Relaxed structures: MgAg2SnS4

In MgAg2SnS4, every S atom was replaced by Se or Te. Each began in the structure of MgAg2SnS4, and the atoms and the lattice relaxed within its symmetry.

MgAg2SnSe4 (P-42m), relaxed in PBEsol (our DFT code):
{"group": "P-42m", "cell": {"a": 5.937, "c": 6.061}, "sites": [["Ag", "2e", 0, 0.5, 0], ["Mg", "1b", 0.5, 0.5, 0.5], ["Se", "4n", 0.249, 0.249, 0.2518], ["Sn", "1c", 0, 0, 0.5]]}

MgAg2SnSe4 (P-42m), relaxed in r2SCAN+D3(BJ)-ATM (our DFT code):
{"group": "P-42m", "cell": {"a": 5.904, "c": 6.198}, "sites": [["Ag", "2e", 0, 0.5, 0], ["Mg", "1b", 0.5, 0.5, 0.5], ["Se", "4n", 0.2487, 0.2487, 0.2589], ["Sn", "1c", 0, 0, 0.5]]}

MgAg2SnTe4 (P-42m), relaxed in r2SCAN0 (VASP):
{"group": "P-42m", "cell": {"a": 6.378, "c": 6.528}, "sites": [["Ag", "2e", 0, 0.5, 0], ["Mg", "1b", 0.5, 0.5, 0.5], ["Sn", "1c", 0, 0, 0.5], ["Te", "4n", 0.2483, 0.2483, 0.2508]]}

MgAg2SnSe4 (P-42m), held on the lattice of MgAg2SnS4, relaxed in r2SCAN (our DFT code):
{"group": "P-42m", "cell": {"a": 5.652, "c": 5.978}, "sites": [["Ag", "2e", 0, 0.5, 0], ["Mg", "1b", 0.5, 0.5, 0.5], ["Se", "4n", 0.2524, 0.2524, 0.2562], ["Sn", "1c", 0, 0, 0.5]]}

MgAg2SnSe4 (P-42m), held on the lattice of MgAg2SnS4, relaxed in PBEsol (our DFT code):
{"group": "P-42m", "cell": {"a": 5.655, "c": 5.806}, "sites": [["Ag", "2e", 0, 0.5, 0], ["Mg", "1b", 0.5, 0.5, 0.5], ["Se", "4n", 0.2532, 0.2532, 0.2509], ["Sn", "1c", 0, 0, 0.5]]}
